Relaxed structures from a DFT study of gaseous RhMeCl; name: chloro(methyl)rhodium

They can include metastable forms and fragments. An ion may have rearranged or come apart. Learned potentials proposed many of the starting structures.

The neutral form of RhMeCl (1 C, 1 Cl, 3 H and 1 Rh atoms, doublet), relaxed in ωB97X-D3(BJ):
6
pbc="F F F"
Rh 0.299 1 1.023
C 0.354 -0.296 -0.456
H -0.314 0.002 -1.266
H 1.402 -0.268 -0.798
H 0.097 -1.299 -0.111
Cl -1.837 0.861 1.608

The cation of RhMeCl (1 C, 1 Cl, 3 H and 1 Rh atoms, charge +1, triplet), relaxed in ωB97X-D3(BJ):
6
pbc="F F F"
Rh 0.493 1.015 0.927
C 0.231 -0.347 -0.491
H -0.398 0.071 -1.277
H 1.305 -0.377 -0.758
H -0.129 -1.292 -0.091
Cl -1.501 0.93 1.691

The anion of RhMeCl (1 C, 1 Cl, 3 H and 1 Rh atoms, charge -1, triplet), relaxed in ωB97X-D3(BJ):
6
pbc="F F F"
Rh 0.289 0.411 1.109
C -0.184 -0.398 -0.776
H -0.524 0.346 -1.507
H 0.693 -0.905 -1.208
H -0.981 -1.152 -0.681
Cl 0.707 1.697 3.063
